Relaxed point defects in Sc6Ni15Si7 (R-3m)

Each is one defect in a periodic cell, named by the atoms that it adds and removes. Nearby atoms may have rearranged, and its site needn't be the most stable one. Unless it was free, the lattice is the bulk crystal's, which may come from another functional.

One interstitial He atom (HeNi30Sc12Si14, net moment 1.1 μB), relaxed in r2SCAN with the lattice free:
57
Lattice="4.0062 6.9389 0 0 -13.8777 0 0 18.5036 -13.1552" pbc="T T T"
Ni 0 13.878 -12.204
Ni 0 7.767 -12.035
Ni 1.286 9.994 -12.035
Ni 2.721 16.933 -12.035
Sc 2.321 12.538 -11.785
Sc 0 16.557 -11.785
Sc 1.685 19.477 -11.785
Ni 2.093 8.043 -10.644
Ni 0 11.669 -10.644
Ni 1.913 14.982 -10.644
Si 0 6.954 -9.868
Ni 0 9.252 -9.853
Si 1.99 10.401 -9.868
Si 2.016 17.34 -9.868
Si 0 0 -9.826
Ni 0 4.626 -9.827
Ni 0 2.257 -9.138
Ni 2.052 5.81 -9.138
Ni 1.955 12.749 -9.138
Sc 0 -2.498 -8.007
Sc 2.164 1.249 -8.007
Sc 1.842 8.188 -8.007
Ni 1.275 3.89 -7.683
Ni 0 6.098 -7.683
Ni 2.731 10.829 -7.683
Si 0 2.313 -6.578
Si 2.003 5.782 -6.578
He 0 9.252 -6.578
Si 2.003 12.721 -6.578
Ni 0 -1.472 -5.472
Ni 1.275 0.736 -5.472
Ni 2.731 7.675 -5.472
Sc 2.164 3.377 -5.148
Sc 0 7.124 -5.148
Sc 1.842 10.316 -5.148
Ni 2.052 -1.184 -4.017
Ni 0 2.369 -4.017
Ni 1.955 5.754 -4.017
Si 1.99 -5.775 -3.287
Ni 0 -4.626 -3.302
Si 0 -2.328 -3.287
Ni 0 0 -3.328
Si 2.016 1.164 -3.287
Si 0 4.626 -3.329
Ni 0 -7.043 -2.511
Ni 2.093 -3.418 -2.511
Ni 1.913 3.521 -2.511
Sc 0 -11.932 -1.371
Sc 2.321 -7.912 -1.371
Sc 1.685 -0.973 -1.371
Ni 1.286 -5.368 -1.12
Ni 0 -3.141 -1.12
Ni 2.721 1.571 -1.12
Ni 0 -9.252 -0.951
Si 0 -6.939 0
Si 2.003 -3.469 0
Si 2.003 3.469 0
